Relaxed surfaces of SnHgF6 (R-3)

Miller indices refer to the conventional cell with roughly a = 5.3 Å, c = 14.8 Å. A slab's termination, or an adsorbate's site, needn't be the most stable one. Unless it was free, the lattice is the bulk crystal's, which may come from another functional.

A (2-1-16) slab (36 F, 6 Hg and 6 Sn atoms), relaxed in r2SCAN+rVV10:
48
Lattice="7.8078 0 0 -3.3832 8.234 0 0 0 26.1585" pbc="T T F"
F 0.203 3.754 7.201
F -0.954 6.421 7.347
F 5.494 4.256 8.426
Sn -0.387 5.021 8.497
Hg 3.491 4.818 8.717
F 1.581 5.64 8.693
F 2.908 2.605 8.85
F 4.107 0.036 9.032
F 0.014 3.611 9.882
F 1.404 0.607 10.027
F -0.896 6.081 10.086
Sn 3.291 1.256 10.242
Hg -0.585 1.533 10.399
F 5.089 2.12 10.552
F 3.209 7.566 10.688
F 4.23 5.017 10.908
F 2.547 2.571 11.552
F 3.568 0.077 11.808
F 1.649 5.477 11.761
Sn 3.414 6.271 12.181
Hg -0.472 6.193 12.346
F -1.262 4.039 12.522
F -2.625 7.002 12.613
F -0.185 1.506 12.702
F 4.967 1.98 13.546
F 2.527 7.476 13.457
F 3.604 4.943 13.637
Hg 2.814 2.789 13.813
Sn -1.072 2.711 13.977
F 2.157 0.671 14.351
F 0.693 3.505 14.398
F -0.205 6.411 14.607
F 5.919 3.966 15.25
F 6.94 1.416 15.47
F -2.747 6.862 15.606
Hg 2.927 7.449 15.759
Sn -0.949 7.726 15.916
F 4.321 0.142 16.132
F 3.237 2.901 16.072
F 2.328 5.371 16.277
F 1.618 0.712 17.126
F -0.566 6.377 17.308
Hg -1.149 4.164 17.441
F 0.761 3.342 17.466
Sn 2.729 3.961 17.662
F 4.655 4.726 17.732
F 3.296 2.562 18.811
F 2.138 5.228 18.958
